Relaxed structures: F-43m ZnTe(111)B on P63/mmc SrAgP(0001)

4 cells of ZnTe(111)B on 4 of SrAgP(0001), with [1-10] along [11-20]; the film is strained by +2.1% and +2.1% in the plane and −1.1% along its normal. The learned potential PET-MAD placed the film on the substrate, for up to three pairs of terminations. DFT then relaxed up to 6 Å on each side of the interface, with the rest of the substrate held and the rest of the film rigid, and the same atoms of each slab alone.

The interface (24 Ag, 24 P, 24 Sr, 28 Te and 28 Zn atoms), relaxed in r2SCAN+rVV10:
128
Lattice="-8.7879 0 0 4.394 -7.6106 0 0 0 64.8" pbc="T T F"
Sr -4.307 -7.558 6.791
Sr -6.504 -3.753 6.791
Ag -0.117 -5.142 8.244
Ag -2.314 -1.337 8.244
P 2.198 -6.341 8.317
P 0.001 -2.536 8.317
Ag -4.31 -5.025 8.531
Ag -6.507 -1.219 8.531
P -2.231 -6.36 8.679
P -4.428 -2.555 8.679
Sr 0.043 -7.587 10.48
Sr -2.154 -3.782 10.48
Sr 2.164 -3.825 10.541
Sr -0.033 -0.02 10.541
Ag -2.197 -6.342 12.569
Ag 2.197 -6.342 12.569
P -4.394 -5.074 12.569
P 0 -5.074 12.569
Ag -4.394 -2.537 12.569
Ag 0 -2.537 12.569
P -6.591 -1.268 12.569
P -2.197 -1.268 12.569
Sr -2.197 -3.805 14.632
Sr 2.197 -3.805 14.632
Sr -4.394 0 14.632
Sr 0 0 14.632
P -2.197 -6.342 16.695
P 2.197 -6.342 16.695
Ag -4.394 -5.074 16.695
Ag 0 -5.074 16.695
P -4.394 -2.537 16.695
P 0 -2.537 16.695
Ag -6.591 -1.268 16.695
Ag -2.197 -1.268 16.695
Sr -2.197 -3.805 18.758
Sr 2.197 -3.805 18.758
Sr -4.394 0 18.758
Sr 0 0 18.758
Ag -2.197 -6.342 20.82
Ag 2.197 -6.342 20.82
P -4.394 -5.074 20.82
P 0 -5.074 20.82
Ag -4.394 -2.537 20.82
Ag 0 -2.537 20.82
P -6.591 -1.268 20.82
P -2.197 -1.268 20.82
Sr -2.197 -3.805 22.883
Sr 2.197 -3.805 22.883
Sr -4.394 0 22.883
Sr 0 0 22.883
P -2.197 -6.342 24.946
P 2.197 -6.342 24.946
Ag -4.394 -5.074 24.946
Ag 0 -5.074 24.946
P -4.394 -2.537 24.946
P 0 -2.537 24.946
Ag -6.591 -1.268 24.946
Ag -2.197 -1.268 24.946
Sr 0.041 -7.604 27.055
Sr -2.143 -3.789 27.069
Sr 2.153 -3.808 27.101
Sr -0.03 -0.033 27.104
P -4.346 -5.068 28.885
P -6.531 -1.257 28.918
Ag -2.266 -6.389 29.09
P -0.01 -5.089 29.104
Ag -4.461 -2.58 29.092
P -2.208 -1.28 29.1
Ag 2.258 -6.243 29.262
Ag 0.07 -2.427 29.375
Sr -2.295 -3.875 31.029
Sr -4.413 -0.019 31.021
Te 0.056 -2.511 33.006
Te -4.552 -2.562 33.148
Te -2.291 -6.493 33.155
Zn -6.678 -1.339 34.156
Zn -2.167 -2.318 34.449
Zn -0.88 -4.544 34.456
Zn -3.387 -4.511 34.605
Te -6.606 -1.299 36.804
Te -4.412 -5.108 36.911
Te 0.01 -5.108 36.859
Te -2.199 -1.281 36.857
Zn -2.185 -3.828 37.696
Zn 2.183 -3.808 37.665
Zn -4.414 -0.041 37.653
Zn 0.012 -0.048 37.665
Te -2.207 -3.824 40.33
Te 2.187 -3.824 40.33
Te -4.404 -0.019 40.33
Te -0.01 -0.019 40.33
Zn -2.209 -6.362 41.164
Zn 2.185 -6.362 41.164
Zn -4.406 -2.556 41.164
Zn -0.012 -2.556 41.164
Te -2.207 -6.361 43.804
Te 2.187 -6.361 43.804
Te -4.404 -2.556 43.804
Te -0.01 -2.556 43.804
Zn -4.406 -5.093 44.638
Zn -0.012 -5.093 44.638
Zn -6.603 -1.288 44.638
Zn -2.209 -1.288 44.638
Te -4.404 -5.093 47.278
Te -0.01 -5.093 47.278
Te -6.601 -1.287 47.278
Te -2.207 -1.287 47.278
Zn -2.209 -3.825 48.112
Zn 2.185 -3.825 48.112
Zn -4.406 -0.019 48.112
Zn -0.012 -0.019 48.112
Te -2.207 -3.824 50.752
Te 2.187 -3.824 50.752
Te -4.404 -0.019 50.752
Te -0.01 -0.019 50.752
Zn -2.207 -6.361 51.523
Zn 2.187 -6.367 51.546
Zn -4.399 -2.552 51.54
Zn -0.016 -2.552 51.556
Te 2.183 -6.483 54.237
Te -4.298 -2.489 54.228
Te -2.213 -6.358 54.269
Te -0.125 -2.492 54.258
Zn -4.493 -5.038 54.44
Zn 0.065 -5.049 54.45
Zn -6.601 -1.381 54.446
Zn -2.217 -1.277 55.64
Te -2.336 -1.211 58.041

The strained slab of F-43m ZnTe(111)B alone (28 Te and 28 Zn atoms), relaxed in r2SCAN+rVV10:
56
Lattice="-8.7879 0 0 4.394 -7.6106 0 0 0 38.4" pbc="T T F"
Te -2.183 -6.415 6.78
Te -4.432 -2.527 6.779
Te 0.06 -2.533 6.781
Zn -6.579 -1.288 7.836
Zn -3.841 -4.781 7.892
Zn -0.528 -4.782 7.897
Zn -2.185 -1.914 7.891
Te -4.401 -5.103 10.441
Te 0.022 -5.104 10.445
Te -2.19 -1.273 10.441
Te -6.584 -1.29 10.466
Zn -6.581 -3.803 11.272
Zn -2.189 -3.828 11.285
Zn -8.758 -0.035 11.272
Zn -4.406 -0.036 11.272
Te -2.194 -3.83 13.918
Te 2.2 -3.83 13.918
Te -4.391 -0.025 13.918
Te 0.003 -0.025 13.918
Zn -2.195 -6.367 14.753
Zn 2.199 -6.367 14.753
Zn -4.392 -2.562 14.753
Zn 0.002 -2.562 14.753
Te -2.194 -6.367 17.392
Te 2.2 -6.367 17.392
Te -4.391 -2.561 17.392
Te 0.003 -2.561 17.392
Zn -4.392 -5.099 18.227
Zn 0.002 -5.099 18.227
Zn -6.589 -1.293 18.227
Zn -2.195 -1.293 18.227
Te -4.391 -5.098 20.866
Te 0.003 -5.098 20.866
Te -6.588 -1.293 20.866
Te -2.194 -1.293 20.866
Zn -2.195 -3.83 21.701
Zn 2.199 -3.83 21.701
Zn -4.392 -0.025 21.701
Zn 0.002 -0.025 21.701
Te -2.194 -3.83 24.34
Te 2.2 -3.83 24.34
Te -4.391 -0.025 24.34
Te 0.003 -0.025 24.34
Zn -2.194 -6.366 25.112
Zn 2.2 -6.372 25.134
Zn -4.385 -2.558 25.128
Zn -0.003 -2.558 25.145
Te 2.197 -6.489 27.826
Te -4.285 -2.495 27.817
Te -0.111 -2.497 27.847
Te -2.199 -6.364 27.858
Zn 0.079 -5.054 28.038
Zn -4.48 -5.044 28.029
Zn -6.587 -1.387 28.035
Zn -2.204 -1.283 29.229
Te -2.323 -1.216 31.63

The interface (24 Ag, 24 P, 24 Sr, 28 Te and 28 Zn atoms), relaxed in r2SCAN+rVV10:
128
Lattice="-8.7879 0 0 4.394 -7.6106 0 0 0 64" pbc="T T F"
Ag 0.385 -4.852 6.791
Ag -1.812 -1.047 6.791
P 2.133 -6.38 7.409
P -0.064 -2.574 7.409
Sr 2.095 -3.865 9.099
Sr -0.101 -0.06 9.099
Sr 0.096 -7.555 9.193
Sr -2.101 -3.749 9.193
Ag -2.211 -6.35 11.12
Ag -4.408 -2.545 11.12
Ag 2.224 -6.329 11.203
P -4.377 -5.064 11.158
Ag 0.027 -2.523 11.203
P -6.574 -1.258 11.158
P -0.011 -5.08 11.257
P -2.208 -1.274 11.257
Sr -2.197 -3.805 13.244
Sr 2.197 -3.805 13.244
Sr -4.394 0 13.244
Sr 0 0 13.244
P -2.197 -6.342 15.307
P 2.197 -6.342 15.307
Ag -4.394 -5.074 15.307
Ag 0 -5.074 15.307
P -4.394 -2.537 15.307
P 0 -2.537 15.307
Ag -6.591 -1.268 15.307
Ag -2.197 -1.268 15.307
Sr -2.197 -3.805 17.37
Sr 2.197 -3.805 17.37
Sr -4.394 0 17.37
Sr 0 0 17.37
Ag -2.197 -6.342 19.433
Ag 2.197 -6.342 19.433
P -4.394 -5.074 19.433
P 0 -5.074 19.433
Ag -4.394 -2.537 19.433
Ag 0 -2.537 19.433
P -6.591 -1.268 19.433
P -2.197 -1.268 19.433
Sr -2.197 -3.805 21.495
Sr 2.197 -3.805 21.495
Sr -4.394 0 21.495
Sr 0 0 21.495
P -2.197 -6.342 23.558
P 2.197 -6.342 23.558
Ag -4.394 -5.074 23.558
Ag 0 -5.074 23.558
P -4.394 -2.537 23.558
P 0 -2.537 23.558
Ag -6.591 -1.268 23.558
Ag -2.197 -1.268 23.558
Sr -2.197 -3.805 25.621
Sr 2.197 -3.805 25.621
Sr -4.394 0 25.621
Sr 0 0 25.621
P -4.382 -5.104 27.643
P -6.604 -1.252 27.642
Ag 2.232 -6.361 27.682
Ag -2.198 -6.344 27.674
P 0.011 -5.077 27.694
Ag 0.004 -2.503 27.68
P -2.177 -1.264 27.691
Ag -4.419 -2.554 27.952
Sr 0.028 -7.512 29.707
Sr 2.059 -3.881 29.711
Sr -2.098 -3.832 29.711
Sr -4.316 -7.569 29.784
P -4.428 -2.559 30.628
Ag -4.251 -4.615 32.062
Ag -6.119 -1.361 32.05
P -2.174 -6.315 32.254
Te 2.136 -6.323 32.351
Te -0.032 -2.566 32.354
Zn -4.064 -7.432 33.33
Zn -0.255 -7.262 33.54
Zn -2.041 -4.16 33.541
Zn 2.175 -3.795 33.54
Te -4.272 -2.444 33.966
Te -4.383 -7.585 35.985
Te -0.027 -7.498 36.208
Te -2.115 -3.859 36.211
Te 2.125 -3.832 36.209
Zn -2.198 -1.251 36.924
Zn -4.395 -5.067 36.959
Zn -6.613 -1.249 36.961
Zn 0.019 -5.056 37.08
Te -4.393 -5.067 39.636
Te 0.001 -5.067 39.636
Te -6.59 -1.261 39.636
Te -2.196 -1.261 39.636
Zn -2.197 -6.337 40.471
Zn 2.197 -6.337 40.471
Zn -4.394 -2.531 40.471
Zn 0 -2.531 40.471
Te -2.196 -6.335 43.111
Te 2.198 -6.335 43.111
Te -4.393 -2.53 43.111
Te 0.001 -2.53 43.111
Zn -4.394 -7.605 43.945
Zn 0 -7.605 43.945
Zn -6.591 -3.8 43.945
Zn -2.197 -3.8 43.945
Te -4.393 -7.604 46.584
Te 0.001 -7.604 46.584
Te -6.59 -3.798 46.584
Te -2.196 -3.798 46.584
Zn -4.394 -5.068 47.419
Zn 0 -5.068 47.419
Zn -6.591 -1.263 47.419
Zn -2.197 -1.263 47.419
Te -4.393 -5.067 50.058
Te 0.001 -5.067 50.058
Te -6.59 -1.261 50.058
Te -2.196 -1.261 50.058
Zn -4.394 -2.523 50.846
Zn 0 -2.529 50.83
Zn -2.191 -6.338 50.852
Zn 2.191 -6.338 50.862
Te -2.093 -6.399 53.544
Te -4.398 -2.405 53.535
Te 2.085 -6.402 53.565
Te -0.005 -2.533 53.576
Zn -2.288 -3.848 53.747
Zn -4.394 -7.516 53.756
Zn -6.509 -3.845 53.753
Zn -0.013 -7.607 54.947
Te -4.524 -0.067 57.348
